Relaxed crystal structures

BaC2 (I4/mmm), relaxed in PBE0:
{"group": "I4/mmm", "cell": {"a": 4.375, "c": 7.216}, "sites": [["Ba", "2a", 0, 0, 0], ["C", "4e", 0, 0, 0.4133]]}

YCoC2 (P41), relaxed in r2SCAN:
{"group": "P4_1", "cell": {"a": 3.657, "c": 14.314}, "sites": [["Y", "4a", 0.3652, 0.3674, 0], ["Co", "4a", 0.1393, 0.869, 0.1525], ["C", "4a", 0.8617, 0.8582, 0.0352], ["C", "4a", 0.6367, 0.8663, 0.1127]]}

Si39C41 (I-4), relaxed in r2SCAN:
{"group": "I-4", "cell": {"a": 13.722, "c": 8.678}, "sites": [["C", "2a", 0, 0, 0], ["Si", "2b", 0, 0, 0.5], ["Si", "4f", 0, 0.5, -0.0004], ["Si", "8g", 0.1968, 0.0984, -0.0019], ["Si", "8g", 0.1002, 0.3, -0.0003], ["Si", "8g", 0.3994, 0.2011, -0.0003], ["Si", "8g", 0.3003, 0.4006, -0.0009], ["Si", "8g", 0.1472, 0.9496, 0.2458], ["Si", "8g", 0.0483, 0.1478, 0.2458], ["Si", "8g", 0.3494, 0.0497, 0.2492], ["Si", "8g", 0.9499, 0.3498, 0.25], ["Si", "8g", 0.2496, 0.2497, 0.2491], ["C", "8g", 0.0892, 0.0445, 0.1113], ["C", "8g", 0.5999, 0.0505, 0.1253], ["C", "8g", 0.298, 0.1492, 0.1238], ["C", "8g", 0.7997, 0.1505, 0.1255], ["C", "8g", 0.0002, 0.2501, 0.125], ["C", "8g", 0.4996, 0.2516, 0.1279], ["C", "8g", 0.2003, 0.3502, 0.1243], ["C", "8g", 0.6982, 0.3506, 0.128], ["C", "8g", 0.3999, 0.4501, 0.1248], ["C", "8g", 0.8996, 0.45, 0.1245]]}
